Relaxed structures from a DFT study of Zr(NEtMe)4 adsorbed on amorphous Al2O3 with 7.2 OH per nm²

They can include metastable forms and reference structures, such as a clean host or a free molecule. Learned potentials proposed many of the starting structures, and made any amorphous part.

A slab (Al72C12H60N4O122Zr), relaxed in r2SCAN+rVV10 with the first 104 atoms held:
271
Lattice="14.9465 0 0 -0.4733 14.8365 0 0 0 36" pbc="T T F"
H 10.179 3.767 5
H 2.469 11.185 5
H 1.038 0.044 5.199
H 8.275 7.462 5.199
H 3.041 3.541 5.731
H 10.277 10.959 5.731
O 0.355 0.411 5.761
O 10.582 3.503 5.829
O 7.592 7.829 5.761
O 2.872 10.921 5.829
H 12.92 3.476 6.071
H 5.21 10.895 6.071
O 3.419 3.941 6.52
O 10.655 11.36 6.52
H 5.532 0.909 6.611
H 12.769 8.327 6.611
O 12.959 4.206 6.703
H 6.51 6.627 6.696
O 5.249 11.624 6.703
H 13.746 14.045 6.696
O 0.907 3.279 6.923
O 9.609 5.759 6.856
O 8.144 10.697 6.923
O 1.899 13.177 6.856
O 2.869 1.349 7.008
O 5.553 1.782 7.013
O 10.105 8.767 7.008
O 12.79 9.2 7.013
O 9.796 0.95 7.106
Al 0.861 1.464 7.097
Al 9.611 2.621 7.104
O 7.967 3.343 7.13
Al 11.228 4.802 7.081
O 2.086 8.368 7.106
Al 8.097 8.883 7.097
Al 1.901 10.039 7.104
O 0.257 10.761 7.13
Al 3.518 12.22 7.081
O 6.423 5.827 7.281
O 13.659 13.245 7.281
Al 8.091 5.105 7.485
Al 0.382 12.523 7.485
Al 4.02 2.601 7.626
O 11.853 6.381 7.639
Al 11.257 10.019 7.626
O 4.143 13.8 7.639
O 14.057 1.818 7.656
O 6.348 9.236 7.656
Al 2.06 4.405 7.78
Al 10.14 7.227 7.85
Al 9.296 11.824 7.78
Al 2.43 14.646 7.85
Al 14.329 3.701 7.858
Al 6.62 11.12 7.858
O 3.364 5.818 8.201
O 10.601 13.236 8.201
Al 6.812 2.434 8.336
O 10.482 3.667 8.326
Al 14.049 9.853 8.336
O 2.772 11.086 8.326
Al 10.332 0.011 8.432
O 1.192 0.202 8.424
Al 2.622 7.429 8.432
O 8.428 7.62 8.424
O 5.396 3.583 8.509
O 0.506 5.039 8.528
Al 5.085 5.312 8.5
O 12.633 11.001 8.509
O 7.743 12.458 8.528
Al 12.322 12.73 8.5
O 2.82 3.28 8.972
O 10.057 10.698 8.972
Al 12.64 7.015 9.114
Al 4.93 14.433 9.114
O 6.635 0.832 9.174
Al 13.199 1.683 9.16
O 8.344 5.219 9.245
O 13.872 8.251 9.174
Al 5.489 9.102 9.16
O 0.634 12.637 9.245
O 11.574 0.961 9.329
O 3.864 8.38 9.329
O 13.266 3.426 9.36
O 5.556 10.844 9.36
O 3.74 0.205 9.503
O 10.977 7.623 9.503
O 8.234 2.634 9.619
O 0.524 10.053 9.619
Al 7.493 6.851 9.739
O 1.411 7.275 9.674
Al -0.216 14.27 9.739
O 8.648 14.694 9.674
Al 9.451 3.925 9.782
Al 1.741 11.344 9.782
O 5.783 6.028 9.955
O 13.02 13.446 9.955
O 13.334 5.786 10.122
O 5.624 13.205 10.122
Al 0.323 5.853 10.183
Al 7.559 13.271 10.183
O 14.385 0.993 10.252
O 6.675 8.411 10.252
Al 7.978 1.094 10.604
Al 0.268 8.512 10.604
Al 2.665 3.554 10.642
Al 12.507 4.327 10.695
Al 9.873 10.918 10.669
Al 4.81 11.747 10.696
O 10.698 4.454 10.968
O 3.005 11.878 10.954
Al 2.948 0.412 11.088
Al 11.047 0.937 11.069
Al 10.104 7.818 11.058
Al 3.36 8.343 11.09
O 1.128 4.379 11.192
O 8.601 6.827 11.207
O 8.368 11.855 11.175
O 0.918 14.359 11.212
O 9.612 9.419 11.428
O 4.005 4.338 11.505
O 9.546 1.709 11.569
O 2.828 2.101 11.584
O 0.143 6.927 11.616
O 1.856 9.124 11.57
O 11.226 11.693 11.563
O 7.37 14.356 11.618
O 12.365 2.069 11.651
Al 5.186 5.755 11.688
O 4.685 9.448 11.687
Al 12.403 13.172 11.713
O 6.628 1.703 11.766
O 13.886 9.133 11.798
Al 13.949 1.246 11.893
Al 6.303 8.662 11.901
O 10.971 14.367 12.033
O 3.718 6.916 12.07
O 11.342 7.331 12.189
O 3.671 14.602 12.187
O 13.914 12.209 12.304
O 6.627 4.76 12.353
O 12.689 4.528 12.506
O 6.231 7.069 12.535
O 5.012 11.942 12.506
O 13.48 14.498 12.536
Al 7.808 6.263 12.715
Al 0.117 13.71 12.704
Al 5.441 0.769 12.78
Al 6.639 3.099 12.847
Al 10.807 4.804 12.82
Al 12.623 8.293 12.817
Al 13.916 10.561 12.829
Al 7.98 11.251 12.823
Al 3.155 12.29 12.805
Al 0.681 3.863 12.87
O 14.495 2.516 12.965
Al 3.673 3.424 13.041
O 6.829 9.923 12.981
Al 9.474 2.033 13.31
Al 0.317 6.91 13.319
Al 1.79 9.487 13.31
Al 11.032 11.176 13.29
O 1.432 12.603 13.348
Al 7.608 14.276 13.312
Al 12.574 2.808 13.448
O 9.091 5.133 13.38
O 5.055 2.433 13.515
O 12.327 9.979 13.542
Al 4.866 10.197 13.457
O 3.109 10.602 13.54
O 10.801 3.133 13.557
H 8.67 4.23 13.702
H 1.013 11.687 13.667
O 8.068 2.894 13.819
O 2.05 3.134 13.785
O 0.092 5.227 13.794
O 0.397 10.383 13.808
O 9.391 10.615 13.761
O 7.373 12.601 13.78
O 9.536 0.314 13.877
O 3.951 5.078 13.918
Al 3.492 6.977 13.93
O 13.601 7.248 13.916
O 8.571 7.46 13.901
O 1.774 7.764 13.883
Al 10.815 14.398 13.936
O 5.947 14.625 13.919
O 1.314 0.03 13.955
O 11.352 12.721 14.004
Al 13.15 5.463 14.063
Al 5.492 12.839 14.081
O 12.386 1.108 14.169
O 4.589 8.509 14.193
O 11.376 5.742 14.296
O 3.72 13.171 14.342
Al 8.852 9.083 14.542
Al 1.526 1.643 14.628
Al 9.878 6.538 14.829
Al 2.193 13.943 14.844
H 12.97 0.982 14.927
O 13.107 3.82 14.936
H 3.976 5.026 14.89
O 5.435 11.195 14.944
H 4.802 8.426 15.131
O 10.363 8.31 15.234
O 3.041 0.903 15.333
H 13.909 3.44 15.343
H 6.26 10.814 15.307
H 14.003 12.416 15.563
O 3.55 6.687 15.701
H 3.773 1.259 15.835
O 0.289 2.134 15.754
O 7.735 9.629 15.768
H 11.676 12.372 15.828
H 13.286 14.011 15.819
O 10.677 14.476 15.839
H 10.725 0.491 16.01
H 10.892 8.604 15.976
H 8.366 13.501 16.212
O 9.247 5.947 16.316
H 2.892 7.109 16.251
H 12.896 10.475 16.296
C 13.479 13.048 16.289
O 1.585 13.257 16.305
H 7.48 8.978 16.426
H 1.916 12.391 16.544
H 0.311 1.796 16.65
H 9.369 5.034 16.572
H 7.754 11.894 16.609
N 12.211 12.423 16.711
H 10.392 10.429 16.995
C 7.96 12.889 17.021
H 11.308 2.589 17.064
C 12.478 11.034 17.145
H 14.154 13.192 17.129
H 8.908 1.931 17.223
H 7.01 13.346 17.332
H 13.191 0.947 17.453
C 11.238 10.352 17.687
H 11.441 9.296 17.889
H 13.253 11.067 17.914
Zr 10.654 13.835 17.926
H 13.557 2.561 18.05
C 11.448 2.108 18.054
N 8.918 12.801 18.116
N 10.54 0.992 18.226
C 9.163 1.444 18.183
C 12.905 1.699 18.201
H 8.475 0.609 18.323
H 10.923 10.807 18.626
H 11.224 2.894 18.793
H 8.24 10.931 18.766
H 8.958 2.184 18.972
H 13.732 12.983 19.058
H 13.098 1.279 19.19
C 8.48 11.921 19.187
H 6.393 12.533 19.339
N 11.78 13.413 19.607
H 9.316 11.774 19.877
C 7.279 12.444 19.969
C 13.142 13.094 19.97
H 12.847 10.971 20.297
H 7.496 13.428 20.392
H 9.994 14.179 20.435
H 13.59 13.938 20.524
H 7.035 11.765 20.787
C 13.29 11.827 20.811
C 10.985 13.831 20.753
H 14.345 11.611 20.992
H 11.453 14.672 21.289
H 10.816 13.018 21.472
H 12.802 11.927 21.781

A slab (Al72C12H60N4O122Zr), relaxed in r2SCAN+rVV10 with the first 104 atoms held:
271
Lattice="14.9465 0 0 -0.4733 14.8365 0 0 0 36" pbc="T T F"
H 10.179 3.767 5
H 2.469 11.185 5
H 1.038 0.044 5.199
H 8.275 7.462 5.199
H 3.041 3.541 5.731
H 10.277 10.959 5.731
O 0.355 0.411 5.761
O 10.582 3.503 5.829
O 7.592 7.829 5.761
O 2.872 10.921 5.829
H 12.92 3.476 6.071
H 5.21 10.895 6.071
O 3.419 3.941 6.52
O 10.655 11.36 6.52
H 5.532 0.909 6.611
H 12.769 8.327 6.611
O 12.959 4.206 6.703
H 6.51 6.627 6.696
O 5.249 11.624 6.703
H 13.746 14.045 6.696
O 0.907 3.279 6.923
O 9.609 5.759 6.856
O 8.144 10.697 6.923
O 1.899 13.177 6.856
O 2.869 1.349 7.008
O 5.553 1.782 7.013
O 10.105 8.767 7.008
O 12.79 9.2 7.013
O 9.796 0.95 7.106
Al 0.861 1.464 7.097
Al 9.611 2.621 7.104
O 7.967 3.343 7.13
Al 11.228 4.802 7.081
O 2.086 8.368 7.106
Al 8.097 8.883 7.097
Al 1.901 10.039 7.104
O 0.257 10.761 7.13
Al 3.518 12.22 7.081
O 6.423 5.827 7.281
O 13.659 13.245 7.281
Al 8.091 5.105 7.485
Al 0.382 12.523 7.485
Al 4.02 2.601 7.626
O 11.853 6.381 7.639
Al 11.257 10.019 7.626
O 4.143 13.8 7.639
O 14.057 1.818 7.656
O 6.348 9.236 7.656
Al 2.06 4.405 7.78
Al 10.14 7.227 7.85
Al 9.296 11.824 7.78
Al 2.43 14.646 7.85
Al 14.329 3.701 7.858
Al 6.62 11.12 7.858
O 3.364 5.818 8.201
O 10.601 13.236 8.201
Al 6.812 2.434 8.336
O 10.482 3.667 8.326
Al 14.049 9.853 8.336
O 2.772 11.086 8.326
Al 10.332 0.011 8.432
O 1.192 0.202 8.424
Al 2.622 7.429 8.432
O 8.428 7.62 8.424
O 5.396 3.583 8.509
O 0.506 5.039 8.528
Al 5.085 5.312 8.5
O 12.633 11.001 8.509
O 7.743 12.458 8.528
Al 12.322 12.73 8.5
O 2.82 3.28 8.972
O 10.057 10.698 8.972
Al 12.64 7.015 9.114
Al 4.93 14.433 9.114
O 6.635 0.832 9.174
Al 13.199 1.683 9.16
O 8.344 5.219 9.245
O 13.872 8.251 9.174
Al 5.489 9.102 9.16
O 0.634 12.637 9.245
O 11.574 0.961 9.329
O 3.864 8.38 9.329
O 13.266 3.426 9.36
O 5.556 10.844 9.36
O 3.74 0.205 9.503
O 10.977 7.623 9.503
O 8.234 2.634 9.619
O 0.524 10.053 9.619
Al 7.493 6.851 9.739
O 1.411 7.275 9.674
Al -0.216 14.27 9.739
O 8.648 14.694 9.674
Al 9.451 3.925 9.782
Al 1.741 11.344 9.782
O 5.783 6.028 9.955
O 13.02 13.446 9.955
O 13.334 5.786 10.122
O 5.624 13.205 10.122
Al 0.323 5.853 10.183
Al 7.559 13.271 10.183
O 14.385 0.993 10.252
O 6.675 8.411 10.252
Al 7.978 1.094 10.604
Al 0.268 8.512 10.604
Al 2.665 3.556 10.642
Al 12.507 4.334 10.692
Al 9.87 10.914 10.667
Al 4.811 11.747 10.697
O 10.7 4.451 10.965
O 3.005 11.878 10.956
Al 2.947 0.415 11.088
Al 11.044 0.928 11.069
Al 10.104 7.816 11.058
Al 3.363 8.345 11.092
O 1.126 4.376 11.191
O 8.601 6.828 11.207
O 8.369 11.857 11.178
O 0.913 14.367 11.221
O 9.61 9.416 11.43
O 4.004 4.342 11.506
O 11.232 11.68 11.546
O 9.547 1.709 11.568
O 2.829 2.103 11.582
O 0.143 6.926 11.616
O 1.857 9.125 11.571
O 7.363 14.355 11.612
O 12.366 2.036 11.679
Al 5.186 5.759 11.688
O 4.689 9.45 11.689
Al 12.4 13.166 11.735
O 6.631 1.703 11.77
O 13.888 9.131 11.794
Al 13.967 1.24 11.892
Al 6.308 8.666 11.902
O 10.954 14.356 12.03
O 3.718 6.918 12.071
O 11.345 7.326 12.185
O 3.668 14.606 12.189
O 13.927 12.21 12.301
O 6.628 4.764 12.353
O 12.691 4.519 12.499
O 6.229 7.073 12.534
O 5.016 11.94 12.506
O 13.473 14.502 12.55
Al 7.806 6.269 12.716
Al 0.115 13.719 12.718
Al 5.435 0.776 12.784
Al 6.642 3.104 12.845
Al 10.813 4.804 12.818
Al 12.629 8.286 12.813
Al 13.923 10.561 12.822
Al 7.985 11.256 12.829
Al 3.156 12.289 12.806
Al 0.68 3.855 12.869
O 14.491 2.51 12.966
Al 3.673 3.429 13.044
O 6.837 9.925 12.983
Al 9.477 2.035 13.309
Al 0.32 6.905 13.319
Al 1.793 9.486 13.312
Al 11.047 11.167 13.271
Al 7.592 14.278 13.303
Al 12.57 2.783 13.447
O 9.096 5.143 13.379
O 1.434 12.61 13.359
O 5.058 2.441 13.513
O 12.335 9.972 13.539
Al 4.87 10.198 13.462
O 3.112 10.602 13.542
O 10.799 3.142 13.559
H 8.674 4.235 13.699
H 1.018 11.694 13.673
O 8.073 2.906 13.816
O 2.051 3.134 13.783
O 0.093 5.222 13.791
O 0.398 10.38 13.809
O 9.407 10.627 13.757
O 7.378 12.605 13.79
O 9.508 0.314 13.871
O 3.951 5.081 13.921
Al 3.495 6.979 13.932
O 13.603 7.242 13.914
O 8.56 7.467 13.905
O 1.775 7.763 13.884
O 11.431 12.724 13.94
Al 10.799 14.38 13.92
O 5.94 14.625 13.918
O 1.316 0.033 13.984
Al 13.153 5.452 14.057
Al 5.494 12.836 14.081
O 12.317 1.089 14.226
O 4.592 8.511 14.196
O 11.382 5.737 14.295
O 3.727 13.167 14.339
Al 8.862 9.091 14.541
Al 1.542 1.653 14.655
Al 9.876 6.532 14.817
O 13.116 3.802 14.926
H 3.974 5.03 14.893
O 5.446 11.196 14.947
Al 2.216 13.955 14.852
H 4.793 8.428 15.137
H 12.372 1.178 15.186
O 10.371 8.298 15.21
O 3.078 0.912 15.314
H 13.934 3.433 15.316
H 6.279 10.825 15.306
H 14.168 12.814 15.354
O 3.554 6.695 15.704
H 11.883 12.472 15.698
H 13.29 14.305 15.732
O 0.373 2.217 15.811
O 7.773 9.681 15.771
O 10.517 14.349 15.81
H 3.763 1.25 15.889
H 10.969 8.594 15.896
H 9.638 14.734 15.907
H 13.354 10.726 16.014
C 13.612 13.344 16.135
O 9.245 5.943 16.305
H 2.879 7.093 16.251
O 1.675 13.266 16.341
H 7.516 9.053 16.449
H 9.351 5.025 16.549
H 0.205 1.71 16.607
H 2.078 12.433 16.585
N 12.448 12.544 16.563
H 10.904 10.362 16.681
H 11.21 1.864 16.827
H 7.793 12.787 16.799
C 12.89 11.175 16.902
H 14.307 13.5 16.958
H 12.817 2.526 17.134
H 9.345 12.025 17.068
C 11.737 10.322 17.389
H 12.056 9.283 17.508
C 11.937 2.083 17.614
C 8.529 12.556 17.584
H 13.667 11.245 17.665
Zr 11.024 13.871 17.934
H 11.494 2.866 18.247
H 7.146 14.691 18.244
H 8.073 11.831 18.273
N 9.012 13.743 18.261
N 12.244 0.894 18.395
H 11.363 10.671 18.352
H 14.559 2.484 18.605
H 0.047 0.763 18.71
H 9.314 1.601 18.807
C 7.966 14.466 18.947
H 13.669 13.109 19.116
C 14.499 1.59 19.23
C 8.943 0.916 19.571
C 13.055 1.223 19.562
N 11.644 12.83 19.624
H 7.522 13.823 19.726
H 13.329 11.578 19.945
C 13.056 12.644 19.895
H 8.142 1.417 20.117
H 0.119 1.794 20.141
H 12.587 2.062 20.102
H 13.045 0.37 20.243
H 9.787 12.134 20.237
H 9.762 0.717 20.266
C 10.811 12.172 20.619
H 11.142 11.127 20.756
H 13.369 13.098 20.845
H 10.453 13.899 21.869
C 10.803 12.87 21.977
H 11.796 12.895 22.429
H 10.138 12.352 22.671

The free adsorbate (C12H32N4Zr), relaxed in r2SCAN+rVV10:
49
C12H32N4Zr
Zr 0.145 0.113 -0.461
C -3.791 -0.488 -0.018
C -2.48 -1.136 -0.457
N -1.66 -0.324 -1.34
C -2.251 -0.053 -2.628
H -4.45 -0.313 -0.869
H -4.321 -1.134 0.685
H -3.599 0.469 0.47
H -2.695 -2.111 -0.926
H -1.891 -1.368 0.448
H -1.526 0.452 -3.269
H -2.56 -0.981 -3.133
H -3.136 0.594 -2.567
C -0.047 0.128 3.618
C 0.657 0.901 2.504
N -0.154 1.108 1.318
C -1.213 2.077 1.505
H -0.357 -0.853 3.253
H -0.933 0.655 3.974
H 0.619 -0.015 4.471
H 0.998 1.874 2.895
H 1.56 0.35 2.217
H -1.958 1.767 2.251
H -1.748 2.239 0.564
H -0.811 3.05 1.826
C 0.717 -3.685 1.268
C 0.743 -2.997 -0.095
N 1.196 -1.621 -0.057
C 2.614 -1.485 0.209
H 0.064 -3.141 1.955
H 1.712 -3.73 1.714
H 0.347 -4.709 1.178
H 1.381 -3.582 -0.78
H -0.265 -3.02 -0.523
H 2.926 -0.441 0.091
H 3.219 -2.084 -0.491
H 2.895 -1.789 1.228
C 1.487 3.464 -0.591
C 1.877 2.596 -1.771
N 1.258 1.291 -1.732
C 1.606 0.493 -2.894
H 1.973 4.438 -0.657
H 1.775 2.996 0.353
H 0.407 3.621 -0.566
H 2.975 2.492 -1.807
H 1.599 3.108 -2.707
H 2.692 0.334 -2.983
H 1.26 0.954 -3.831
H 1.144 -0.504 -2.841
